Computed properties of LiAgNiTe2 (C2/m)

LiAgNiTe2 was built from LiAgCuSe2 (C2/m; itself a randomly generated crystal) by replacing Se by Te, then replacing Cu by Ni.

We optimised the atoms and lattice with plane-wave PBEsol in VASP, keeping the symmetry. For comparison we relaxed it with the machine-learned potential PET-OMat-S.

Computing times, on virtual CPUs of a shared server
Method | k-points | One run
PBEsol (VASP) | 7×7×8 | 3.6 min on 1 CPU
r2SCAN (VASP) | 7×7×8 | 4.6 min on 4 CPUs
PET-OMat-S | n/a | under 1 s on 1 CPU
One run is the wall time to compute the 5-atom cell from scratch, at fixed geometry with those k-points, plus any analysis of its bands, orbitals and charges, which differs between methods.

A machine-learned potential finds that this structure, once disturbed, distorts and gains at least 157 meV per atom. The density of states is a broadened average over interpolated bands, and can be 20% or more from the value at the Fermi level itself. The properties listed below are for a state with no moment on Ni.

data_LiAgNiTe2
_symmetry_space_group_name_H-M 'C2/m'
_symmetry_Int_Tables_number 12
_cell_length_a 8.028
_cell_length_b 6.846
_cell_length_c 5.284
_cell_angle_alpha 90
_cell_angle_beta 123.39
_cell_angle_gamma 90
loop_
_atom_site_label
_atom_site_fract_x
_atom_site_fract_y
_atom_site_fract_z
Li1 0 0 0.5
Ni1 0 0.5 0.5
Te1 0.25 0.25 0.5
Ag1 0 0.5 0

Property | Method and value
Formation energy (eV/atom) | PBEsol gives −0.017, PET-OMat-S gives −0.077
Volume per atom (Å³) | PBEsol gives 24.25, PET-OMat-S gives 25.63
Bulk modulus (GPa) | PET-OMat-S gives 40
Density of states at E_F (states/eV per atom) | PBEsol gives 0.57

It has no band gap in PBEsol, and the states at the Fermi level are mainly Ni d and Te p.

At 0 K, PET-OMat-S finds it unstable, with imaginary vibration at the zone centre (down to 143i cm⁻¹).